Relaxed structures from a DFT study of Te on Ru's site at the I2 stacking fault on (0001) in Ru (P63/mmc)

They can include metastable forms and reference structures, such as a clean host or a free molecule. Learned potentials proposed many of the starting structures, and made any amorphous part.

A guest at one site (Ru143Te), relaxed in r2SCAN:
144
Lattice="8.1128 -4.6839 0 0 9.3679 0 -1.3521 -0.7807 25.6536" pbc="T T T"
Ru 6.763 -3.903 2.081
Ru 2.705 -1.561 2.08
Ru 5.411 -1.561 2.082
Ru 1.352 0.781 2.094
Ru 4.057 0.781 2.082
Ru 6.761 0.781 2.084
Ru 0.001 3.123 2.08
Ru 2.705 3.123 2.082
Ru 5.407 3.122 2.08
Ru 1.353 5.467 2.082
Ru 4.057 5.465 2.084
Ru 0.001 7.808 2.081
Ru 4.061 -2.342 4.212
Ru 6.763 -2.34 4.218
Ru 0.001 0 4.212
Ru 2.708 0.001 4.213
Ru 5.413 0.001 4.211
Ru 1.355 2.345 4.213
Ru 4.059 2.343 4.221
Ru 6.76 2.342 4.212
Ru 0.002 4.688 4.212
Ru 2.707 4.687 4.211
Ru 5.408 4.683 4.212
Ru 1.354 7.027 4.218
Ru 6.756 -3.901 6.339
Ru 2.704 -1.567 6.338
Ru 1.352 0.781 6.346
Ru 4.062 0.782 6.342
Ru 6.761 0.781 6.348
Ru -0.005 3.126 6.338
Ru 2.708 3.127 6.342
Ru 4.056 5.465 6.348
Ru 0 7.802 6.339
Ru 5.416 -1.566 6.356
Ru 5.401 3.118 6.354
Ru 1.352 5.473 6.356
Ru -0.019 -0.011 8.426
Ru 2.723 -0.011 8.426
Ru 1.352 2.364 8.426
Ru 4.06 -2.341 8.457
Ru 6.77 -2.346 8.474
Ru 5.411 0 8.457
Ru 4.05 2.338 8.472
Ru 6.761 2.344 8.457
Ru 0.002 4.686 8.457
Ru 2.705 4.686 8.457
Ru 5.41 4.684 8.457
Ru 1.354 7.036 8.474
Ru 6.649 -3.916 10.62
Ru 2.759 -1.652 10.621
Ru 5.402 -1.563 10.597
Ru 4.154 0.767 10.622
Ru 6.75 0.775 10.594
Ru 5.401 3.118 10.598
Ru -0.051 3.215 10.621
Ru 2.741 3.213 10.622
Ru 1.347 5.46 10.597
Ru 4.046 5.458 10.594
Ru -0.067 7.716 10.62
Te 1.347 0.778 10.67
Ru 5.436 -3.106 12.846
Ru 4.051 -0.772 12.831
Ru 6.765 -0.799 12.842
Ru 5.396 1.578 12.841
Ru 1.357 3.894 12.831
Ru 4.064 3.884 12.841
Ru 6.778 3.913 12.833
Ru 0.028 6.261 12.846
Ru 2.691 6.258 12.842
Ru 1.359 -0.844 12.902
Ru -0.051 1.599 12.902
Ru 2.768 1.598 12.902
Ru 4.052 -2.343 14.98
Ru 6.751 -2.338 14.976
Ru -0.004 -0.002 14.986
Ru 2.708 -0.002 14.987
Ru 5.407 0.003 14.981
Ru 1.352 2.346 14.987
Ru 4.063 2.346 14.977
Ru 6.762 2.34 14.981
Ru -0.003 4.681 14.98
Ru 2.706 4.682 14.981
Ru 5.407 4.686 14.981
Ru 1.351 7.016 14.976
Ru 5.407 -3.122 17.093
Ru 1.351 -0.781 17.1
Ru 4.058 -0.781 17.087
Ru 6.76 -0.779 17.092
Ru 0 1.561 17.1
Ru 2.704 1.561 17.101
Ru 5.411 1.562 17.093
Ru 1.353 3.904 17.087
Ru 4.058 3.905 17.093
Ru 6.761 3.903 17.086
Ru 0 6.244 17.093
Ru 2.705 6.243 17.092
Ru 4.055 -2.343 19.229
Ru 6.757 -2.343 19.224
Ru -0.004 -0.002 19.229
Ru 2.704 -0.002 19.228
Ru 5.407 -0.002 19.23
Ru 1.35 2.343 19.228
Ru 4.055 2.341 19.222
Ru 6.758 2.342 19.228
Ru -0.002 4.683 19.229
Ru 2.702 4.683 19.23
Ru 5.407 4.682 19.228
Ru 1.35 7.023 19.224
Ru 5.408 -3.123 21.361
Ru 1.352 -0.781 21.359
Ru 4.056 -0.781 21.354
Ru 6.759 -0.782 21.358
Ru -0.001 1.561 21.359
Ru 2.704 1.561 21.36
Ru 5.407 1.56 21.358
Ru 1.352 3.903 21.354
Ru 4.055 3.902 21.358
Ru 6.76 3.903 21.356
Ru 0 6.245 21.361
Ru 2.703 6.245 21.358
Ru 4.055 -2.342 23.485
Ru 6.759 -2.342 23.481
Ru -0.003 -0.001 23.484
Ru 2.704 -0.001 23.483
Ru 5.406 -0.001 23.488
Ru 1.351 2.342 23.483
Ru 4.055 2.341 23.482
Ru 6.759 2.341 23.484
Ru -0.001 4.683 23.485
Ru 2.702 4.682 23.488
Ru 5.407 4.683 23.484
Ru 1.351 7.024 23.481
Ru 5.411 -3.122 25.611
Ru -1.349 -0.779 25.605
Ru 1.353 -0.779 25.607
Ru 4.058 -0.78 25.609
Ru 6.762 -0.78 25.611
Ru 0.002 1.561 25.607
Ru 2.706 1.562 25.612
Ru 5.411 1.562 25.611
Ru 1.354 3.904 25.609
Ru 4.058 3.905 25.611
Ru 0.002 6.247 25.611
Ru 2.705 6.246 25.611

A guest at one site (Ru143Te), relaxed in r2SCAN:
144
Lattice="8.1128 -4.6839 0 0 9.3679 0 -1.3521 -0.7807 25.6536" pbc="T T T"
Ru 6.761 -3.903 2.083
Ru 2.704 -1.559 2.084
Ru 5.409 -1.56 2.075
Ru 1.354 0.782 2.083
Ru 4.059 0.783 2.075
Ru 6.762 0.781 2.074
Ru 0.002 3.121 2.084
Ru 2.707 3.124 2.075
Ru 5.412 3.125 2.085
Ru 1.354 5.464 2.075
Ru 4.057 5.466 2.074
Ru 0.001 7.806 2.083
Ru 4.058 -2.339 4.214
Ru 6.764 -2.328 4.2
Ru 0.003 0.002 4.226
Ru 2.717 -0.003 4.201
Ru 5.411 0.002 4.208
Ru 4.061 2.344 4.214
Ru 6.755 2.336 4.203
Ru 1.356 2.354 4.201
Ru 0.003 4.684 4.214
Ru 2.707 4.685 4.208
Ru 5.4 4.682 4.203
Ru 1.365 7.022 4.2
Ru 6.739 -3.89 6.3
Ru 2.706 -1.563 6.344
Ru 5.405 -1.557 6.344
Ru 1.377 0.795 6.303
Ru 4.061 0.781 6.344
Ru 6.76 0.776 6.345
Ru -0.001 3.125 6.344
Ru 2.707 3.126 6.344
Ru 5.407 3.122 6.345
Ru 1.354 5.459 6.344
Ru 4.052 5.466 6.345
Ru 0.001 7.781 6.3
Ru 4.061 -2.343 8.467
Ru 6.751 -2.287 8.476
Te 0 0 8.532
Ru 2.761 -0.017 8.477
Ru 5.411 0.001 8.474
Ru 4.055 2.341 8.465
Ru 6.721 2.306 8.476
Ru 1.366 2.399 8.477
Ru 0.002 4.688 8.467
Ru 2.707 4.686 8.474
Ru 5.358 4.668 8.476
Ru 1.395 6.99 8.476
Ru 2.694 -1.568 10.614
Ru 5.391 -1.571 10.615
Ru 4.047 0.792 10.615
Ru 6.765 0.77 10.617
Ru -0.011 3.117 10.614
Ru 2.709 3.109 10.615
Ru 5.4 3.118 10.615
Ru 1.335 5.454 10.615
Ru 4.05 5.474 10.617
Ru 6.68 -3.862 10.703
Ru 1.422 0.821 10.703
Ru -0.005 7.716 10.703
Ru 5.413 -3.12 12.83
Ru 1.349 -0.771 12.844
Ru 0.007 1.553 12.844
Ru 2.706 1.562 12.825
Ru 6.777 3.912 12.846
Ru 0.005 6.248 12.83
Ru 4.075 -0.772 12.855
Ru 6.761 -0.769 12.853
Ru 5.417 1.556 12.855
Ru 1.369 3.915 12.855
Ru 4.056 3.913 12.855
Ru 2.714 6.239 12.853
Ru 4.049 -2.339 14.984
Ru 6.755 -2.344 14.984
Ru -0.001 -0.001 14.984
Ru 2.705 0.001 14.983
Ru 5.406 -0.002 14.976
Ru 1.354 2.342 14.983
Ru 4.059 2.343 14.984
Ru 6.761 2.339 14.983
Ru -0.001 4.676 14.984
Ru 2.702 4.683 14.976
Ru 5.406 4.686 14.983
Ru 1.348 7.021 14.984
Ru 5.408 -3.122 17.087
Ru 1.353 -0.782 17.089
Ru 4.055 -0.78 17.096
Ru 6.759 -0.781 17.094
Ru -0.001 1.563 17.089
Ru 2.704 1.561 17.085
Ru 5.408 1.561 17.093
Ru 1.352 3.902 17.096
Ru 4.056 3.904 17.093
Ru 6.758 3.902 17.089
Ru 0 6.244 17.087
Ru 2.704 6.244 17.094
Ru 4.053 -2.343 19.225
Ru 6.757 -2.346 19.228
Ru -0.005 -0.003 19.223
Ru 2.701 0 19.224
Ru 5.405 -0.002 19.218
Ru 1.35 2.339 19.224
Ru 4.055 2.341 19.226
Ru 6.758 2.341 19.227
Ru -0.002 4.682 19.225
Ru 2.7 4.682 19.218
Ru 5.407 4.682 19.227
Ru 1.347 7.025 19.228
Ru 5.406 -3.122 21.353
Ru 1.351 -0.781 21.355
Ru 4.056 -0.781 21.357
Ru 6.759 -0.781 21.355
Ru -0.001 1.561 21.355
Ru 2.703 1.561 21.352
Ru 5.407 1.56 21.356
Ru 1.352 3.903 21.357
Ru 4.054 3.903 21.356
Ru 6.761 3.903 21.36
Ru -0.001 6.243 21.353
Ru 2.703 6.244 21.355
Ru 4.055 -2.343 23.482
Ru 6.758 -2.343 23.482
Ru -0.003 -0.002 23.477
Ru 2.703 0 23.481
Ru 5.407 -0.001 23.479
Ru 1.351 2.341 23.481
Ru 4.055 2.341 23.482
Ru 6.759 2.342 23.479
Ru -0.002 4.683 23.482
Ru 2.702 4.683 23.479
Ru 5.408 4.683 23.479
Ru 1.35 7.024 23.482
Ru 5.412 -3.121 25.603
Ru -1.35 -0.779 25.617
Ru 1.353 -0.779 25.602
Ru 4.058 -0.78 25.608
Ru 6.762 -0.781 25.604
Ru 0.002 1.561 25.602
Ru 2.708 1.563 25.603
Ru 5.411 1.564 25.603
Ru 1.354 3.904 25.608
Ru 4.06 3.904 25.603
Ru 0.003 6.247 25.603
Ru 2.705 6.247 25.604

A guest at one site (Ru143Te), relaxed in r2SCAN:
144
Lattice="8.1128 -4.6839 0 0 9.3679 0 -1.3521 -0.7807 25.6536" pbc="T T T"
Ru 6.753 -3.897 2.069
Ru 2.705 -1.571 2.067
Ru 5.412 -1.561 2.078
Ru 1.354 0.782 2.09
Ru 4.068 0.787 2.068
Ru 6.762 0.782 2.073
Ru -0.008 3.128 2.067
Ru 2.716 3.13 2.068
Ru 5.408 3.123 2.077
Ru 1.354 5.467 2.078
Ru 4.058 5.465 2.073
Ru 0.002 7.797 2.069
Ru 4.064 -2.343 4.206
Ru 6.759 -2.336 4.209
Ru -0.029 -0.017 4.163
Ru 2.737 -0.017 4.162
Ru 5.415 0 4.207
Ru 4.066 2.347 4.21
Ru 6.759 2.342 4.206
Ru 1.354 2.379 4.162
Ru 0.003 4.691 4.206
Ru 2.707 4.69 4.207
Ru 5.408 4.683 4.206
Ru 1.357 7.021 4.209
Te 1.355 0.782 6.348
Ru 6.699 -3.889 6.359
Ru 2.721 -1.622 6.361
Ru 5.405 -1.56 6.363
Ru 4.116 0.795 6.36
Ru 6.761 0.78 6.365
Ru 5.411 3.124 6.364
Ru -0.045 3.168 6.361
Ru 2.747 3.167 6.36
Ru 1.352 5.461 6.363
Ru 4.056 5.465 6.365
Ru -0.018 7.746 6.359
Ru 4.063 -2.344 8.49
Ru 6.759 -2.339 8.487
Ru -0.026 -0.015 8.53
Ru 2.73 -0.014 8.533
Ru 5.413 -0.003 8.489
Ru 4.062 2.345 8.488
Ru 6.757 2.341 8.49
Ru 1.353 2.371 8.533
Ru 0.002 4.691 8.49
Ru 2.704 4.69 8.489
Ru 5.406 4.681 8.49
Ru 1.354 7.023 8.487
Ru 6.741 -3.916 10.633
Ru 2.709 -1.573 10.634
Ru 5.401 -1.565 10.613
Ru 1.343 0.775 10.594
Ru 4.064 0.767 10.632
Ru 6.751 0.775 10.623
Ru -0.008 3.132 10.634
Ru 2.696 3.136 10.632
Ru 5.402 3.119 10.617
Ru 1.345 5.46 10.613
Ru 4.047 5.459 10.623
Ru -0.02 7.796 10.633
Ru 4.062 -0.775 12.845
Ru 6.771 -0.777 12.85
Ru 5.412 1.566 12.848
Ru 1.36 3.905 12.845
Ru 4.062 3.904 12.848
Ru 6.774 3.911 12.845
Ru 2.712 6.252 12.85
Ru 5.418 -3.118 12.85
Ru 1.359 -0.784 12.853
Ru 0 1.569 12.853
Ru 2.72 1.57 12.855
Ru 0.009 6.251 12.85
Ru 4.055 -2.343 14.98
Ru 6.759 -2.343 14.978
Ru 0 0 14.978
Ru 2.702 -0.001 14.976
Ru 5.408 -0.001 14.981
Ru 1.351 2.341 14.976
Ru 4.055 2.341 14.978
Ru 6.759 2.341 14.98
Ru -0.001 4.683 14.98
Ru 2.703 4.684 14.981
Ru 5.407 4.683 14.98
Ru 1.351 7.025 14.978
Ru 5.408 -3.123 17.088
Ru 1.352 -0.78 17.088
Ru 4.056 -0.78 17.086
Ru 6.759 -0.781 17.087
Ru 0 1.56 17.088
Ru 2.703 1.561 17.087
Ru 5.409 1.56 17.087
Ru 1.353 3.903 17.086
Ru 4.055 3.904 17.087
Ru 6.761 3.904 17.086
Ru -0.001 6.245 17.088
Ru 2.703 6.244 17.087
Ru 4.054 -2.343 19.222
Ru 6.758 -2.343 19.221
Ru -0.004 -0.002 19.225
Ru 2.702 -0.001 19.221
Ru 5.405 -0.003 19.224
Ru 1.35 2.341 19.221
Ru 4.054 2.341 19.219
Ru 6.758 2.341 19.222
Ru -0.002 4.682 19.222
Ru 2.7 4.682 19.224
Ru 5.407 4.682 19.222
Ru 1.35 7.024 19.221
Ru 5.407 -3.123 21.351
Ru 1.351 -0.781 21.35
Ru 4.055 -0.781 21.352
Ru 6.759 -0.781 21.352
Ru -0.001 1.56 21.35
Ru 2.704 1.561 21.351
Ru 5.407 1.561 21.351
Ru 1.351 3.902 21.352
Ru 4.055 3.903 21.351
Ru 6.761 3.903 21.351
Ru -0.001 6.244 21.351
Ru 2.703 6.244 21.352
Ru 4.055 -2.343 23.476
Ru 6.758 -2.344 23.473
Ru -0.001 0 23.487
Ru 2.702 0 23.474
Ru 5.408 -0.001 23.478
Ru 1.35 2.34 23.474
Ru 4.054 2.34 23.475
Ru 6.76 2.342 23.474
Ru -0.002 4.684 23.476
Ru 2.703 4.683 23.478
Ru 5.408 4.683 23.474
Ru 1.349 7.025 23.473
Ru 5.412 -3.121 25.605
Ru 1.355 -0.78 25.604
Ru 4.059 -0.78 25.6
Ru 6.762 -0.778 25.6
Ru 0.002 1.564 25.604
Ru 2.706 1.562 25.605
Ru 5.41 1.562 25.6
Ru 1.354 3.905 25.6
Ru 4.058 3.904 25.6
Ru 6.762 3.904 25.604
Ru 0.003 6.247 25.605
Ru 2.707 6.245 25.6

A guest at one site (Ru143Te), relaxed in r2SCAN:
144
Lattice="8.1128 -4.6839 0 0 9.3679 0 -1.3521 -0.7807 25.6536" pbc="T T T"
Ru 6.699 -3.888 2.089
Ru 2.723 -1.622 2.089
Ru 5.405 -1.558 2.089
Te 1.355 0.782 2.096
Ru 4.118 0.796 2.089
Ru 6.762 0.781 2.089
Ru 5.414 3.126 2.088
Ru -0.044 3.169 2.089
Ru 2.749 3.169 2.089
Ru 1.353 5.459 2.089
Ru 4.057 5.465 2.089
Ru -0.017 7.746 2.089
Ru 4.063 -2.342 4.239
Ru 6.761 -2.337 4.234
Ru 5.414 -0.001 4.239
Ru 4.064 2.346 4.235
Ru 6.76 2.342 4.239
Ru 0.003 4.69 4.239
Ru 2.706 4.689 4.239
Ru 5.408 4.683 4.239
Ru 1.356 7.024 4.234
Ru -0.029 -0.017 4.285
Ru 2.738 -0.017 4.287
Ru 1.354 2.379 4.287
Ru 6.752 -3.897 6.383
Ru 2.704 -1.572 6.386
Ru 5.411 -1.563 6.372
Ru 1.353 0.781 6.363
Ru 4.066 0.787 6.383
Ru 6.761 0.781 6.378
Ru -0.009 3.128 6.386
Ru 2.714 3.128 6.383
Ru 5.407 3.122 6.373
Ru 1.352 5.467 6.372
Ru 4.057 5.465 6.378
Ru 0.001 7.797 6.383
Ru 4.059 -2.342 8.488
Ru 6.762 -2.342 8.483
Ru 0.001 0 8.483
Ru 2.706 0.001 8.485
Ru 5.41 0 8.489
Ru 1.354 2.343 8.485
Ru 4.058 2.343 8.483
Ru 6.761 2.343 8.488
Ru 0.002 4.686 8.488
Ru 2.705 4.686 8.489
Ru 5.409 4.684 8.488
Ru 1.353 7.027 8.483
Ru 6.756 -3.912 10.619
Ru 2.697 -1.566 10.62
Ru 5.399 -1.562 10.618
Ru 1.342 0.775 10.6
Ru 4.05 0.772 10.619
Ru 6.752 0.776 10.613
Ru -0.007 3.119 10.62
Ru 2.694 3.121 10.619
Ru 5.402 3.119 10.62
Ru 1.347 5.457 10.618
Ru 4.048 5.46 10.613
Ru -0.01 7.807 10.619
Ru 5.419 -3.117 12.844
Ru 1.363 -0.781 12.842
Ru 4.064 -0.778 12.836
Ru 6.77 -0.78 12.84
Ru 0.006 1.571 12.842
Ru 2.713 1.567 12.843
Ru 5.412 1.569 12.839
Ru 1.358 3.909 12.836
Ru 4.065 3.902 12.839
Ru 6.768 3.907 12.837
Ru 0.01 6.252 12.844
Ru 2.71 6.253 12.84
Ru 4.055 -2.342 14.969
Ru 6.76 -2.343 14.969
Ru -0.002 -0.001 14.971
Ru 2.703 0 14.97
Ru 5.406 -0.001 14.971
Ru 1.351 2.341 14.97
Ru 4.055 2.341 14.969
Ru 6.76 2.341 14.969
Ru -0.001 4.683 14.969
Ru 2.702 4.683 14.971
Ru 5.407 4.684 14.969
Ru 1.351 7.026 14.969
Ru 5.408 -3.123 17.079
Ru 1.351 -0.78 17.077
Ru 4.056 -0.78 17.078
Ru 6.76 -0.781 17.078
Ru 0 1.56 17.077
Ru 2.704 1.561 17.08
Ru 5.409 1.56 17.078
Ru 1.352 3.903 17.078
Ru 4.056 3.904 17.078
Ru 6.762 3.904 17.076
Ru -0.001 6.245 17.079
Ru 2.704 6.244 17.078
Ru 4.055 -2.344 19.211
Ru 6.757 -2.345 19.21
Ru -0.003 -0.002 19.227
Ru 2.7 -0.001 19.211
Ru 5.406 -0.001 19.214
Ru 1.349 2.339 19.211
Ru 4.052 2.34 19.21
Ru 6.759 2.342 19.21
Ru -0.003 4.683 19.211
Ru 2.702 4.683 19.214
Ru 5.407 4.682 19.21
Ru 1.347 7.024 19.21
Ru 5.407 -3.124 21.348
Ru 1.353 -0.782 21.345
Ru 4.057 -0.781 21.34
Ru 6.759 -0.78 21.341
Ru -0.001 1.563 21.345
Ru 2.703 1.56 21.348
Ru 5.407 1.56 21.341
Ru 1.352 3.904 21.34
Ru 4.054 3.902 21.341
Ru 6.759 3.902 21.346
Ru -0.002 6.245 21.348
Ru 2.704 6.243 21.341
Ru 4.056 -2.344 23.474
Ru 6.749 -2.338 23.46
Ru -0.002 -0.001 23.481
Ru 2.712 0.004 23.462
Ru 5.406 -0.001 23.47
Ru 1.36 2.347 23.462
Ru 4.053 2.34 23.473
Ru 6.759 2.33 23.463
Ru -0.002 4.685 23.474
Ru 2.702 4.683 23.47
Ru 5.398 4.689 23.463
Ru 1.349 7.014 23.46
Ru 5.407 -3.119 25.601
Ru 1.382 -0.797 25.552
Ru 4.061 -0.782 25.597
Ru 6.763 -0.775 25.597
Ru 0 1.595 25.552
Ru 2.71 1.565 25.6
Ru 5.407 1.56 25.597
Ru 1.353 3.908 25.597
Ru 4.055 3.902 25.597
Ru 6.733 3.887 25.554
Ru 0.003 6.242 25.601
Ru 2.711 6.244 25.597

A guest at one site (Ru143Te), relaxed in r2SCAN:
144
Lattice="8.1128 -4.6839 0 0 9.3679 0 -1.3521 -0.7807 25.6536" pbc="T T T"
Ru 2.71 -1.564 2.101
Ru 5.405 -1.559 2.105
Ru 1.384 0.799 2.149
Ru 4.06 0.784 2.105
Ru 6.763 0.778 2.105
Ru 0 3.129 2.101
Ru 2.709 3.124 2.105
Ru 5.404 3.12 2.101
Ru 1.352 5.461 2.105
Ru 4.055 5.468 2.105
Ru 6.732 -3.884 2.153
Ru 0.003 7.772 2.153
Ru 4.057 -2.339 4.233
Ru 6.764 -2.329 4.247
Ru 0.002 0.001 4.223
Ru 2.716 -0.004 4.244
Ru 5.411 0.002 4.238
Ru 4.061 2.345 4.235
Ru 6.753 2.337 4.245
Ru 1.354 2.354 4.244
Ru 0.003 4.683 4.233
Ru 2.707 4.685 4.238
Ru 5.4 4.68 4.245
Ru 1.365 7.022 4.247
Ru 6.759 -3.903 6.372
Ru 2.704 -1.56 6.37
Ru 5.407 -1.56 6.375
Ru 1.352 0.781 6.372
Ru 4.058 0.78 6.375
Ru 6.76 0.779 6.376
Ru 0.001 3.122 6.37
Ru 2.705 3.124 6.375
Ru 5.409 3.123 6.37
Ru 1.353 5.462 6.375
Ru 4.055 5.464 6.376
Ru -0.001 7.805 6.372
Ru 4.056 -2.341 8.484
Ru 6.762 -2.34 8.484
Ru 0.001 0.001 8.473
Ru 2.705 0 8.484
Ru 5.409 0 8.481
Ru 1.352 2.342 8.484
Ru 4.059 2.343 8.484
Ru 6.762 2.344 8.484
Ru 0.001 4.683 8.484
Ru 2.705 4.684 8.481
Ru 5.411 4.684 8.484
Ru 1.354 7.026 8.484
Ru 6.751 -3.906 10.613
Ru 2.694 -1.566 10.611
Ru 5.401 -1.567 10.611
Ru 1.345 0.777 10.615
Ru 4.048 0.778 10.611
Ru 6.754 0.777 10.612
Ru -0.009 3.116 10.611
Ru 2.698 3.117 10.611
Ru 5.399 3.117 10.611
Ru 1.344 5.461 10.611
Ru 4.05 5.461 10.612
Ru -0.007 7.799 10.613
Ru 5.414 -3.118 12.835
Ru 1.36 -0.775 12.835
Ru 4.066 -0.774 12.839
Ru 6.767 -0.773 12.837
Ru 0.009 1.565 12.835
Ru 2.708 1.564 12.833
Ru 5.418 1.564 12.836
Ru 1.363 3.909 12.839
Ru 4.063 3.91 12.836
Ru 6.773 3.91 12.843
Ru 0.007 6.248 12.835
Ru 2.714 6.247 12.837
Ru 4.055 -2.342 14.966
Ru 6.76 -2.342 14.966
Ru -0.003 -0.002 14.965
Ru 2.703 -0.001 14.966
Ru 5.408 0 14.965
Ru 1.351 2.341 14.966
Ru 4.056 2.342 14.966
Ru 6.76 2.342 14.964
Ru -0.001 4.683 14.966
Ru 2.704 4.684 14.965
Ru 5.408 4.683 14.964
Ru 1.351 7.026 14.966
Ru 5.409 -3.122 17.071
Ru 1.351 -0.781 17.072
Ru 4.056 -0.781 17.075
Ru 6.76 -0.782 17.073
Ru -0.001 1.561 17.072
Ru 2.706 1.562 17.072
Ru 5.409 1.562 17.072
Ru 1.352 3.903 17.075
Ru 4.057 3.903 17.072
Ru 6.761 3.904 17.087
Ru 0 6.245 17.071
Ru 2.703 6.246 17.073
Ru 4.053 -2.343 19.207
Ru 6.758 -2.346 19.215
Ru -0.001 -0.001 19.213
Ru 2.702 -0.001 19.207
Ru 5.406 -0.002 19.207
Ru 1.35 2.341 19.207
Ru 4.056 2.341 19.215
Ru 6.758 2.339 19.212
Ru -0.002 4.681 19.207
Ru 2.701 4.683 19.207
Ru 5.404 4.683 19.212
Ru 1.348 7.026 19.215
Ru 5.407 -3.112 21.332
Ru 1.361 -0.787 21.333
Ru 4.055 -0.781 21.338
Ru 6.76 -0.783 21.345
Ru -0.001 1.572 21.333
Ru 2.704 1.561 21.345
Ru 5.398 1.554 21.335
Ru 1.351 3.902 21.338
Ru 4.044 3.898 21.335
Ru 0.009 6.238 21.332
Ru 2.702 6.246 21.345
Ru 6.759 3.902 21.354
Ru 0.026 0.015 23.424
Ru 6.761 2.309 23.422
Ru 5.38 4.7 23.422
Ru 4.05 -2.341 23.468
Ru 6.758 -2.339 23.472
Ru 2.706 0.001 23.469
Ru 5.407 -0.005 23.469
Ru 1.354 2.343 23.469
Ru 4.05 2.338 23.472
Ru -0.002 4.678 23.468
Ru 2.699 4.685 23.469
Ru 1.353 7.022 23.472
Ru 2.711 -3.124 25.613
Ru 5.394 -3.061 25.613
Ru 1.416 -0.795 25.613
Ru 4.059 -0.779 25.613
Ru 5.368 1.518 25.613
Ru 0.02 1.623 25.613
Ru 2.703 1.56 25.612
Ru -1.35 3.91 25.613
Ru 1.355 3.905 25.613
Ru 3.999 3.89 25.613
Te 6.76 3.903 25.621
Ru 0.046 6.202 25.613
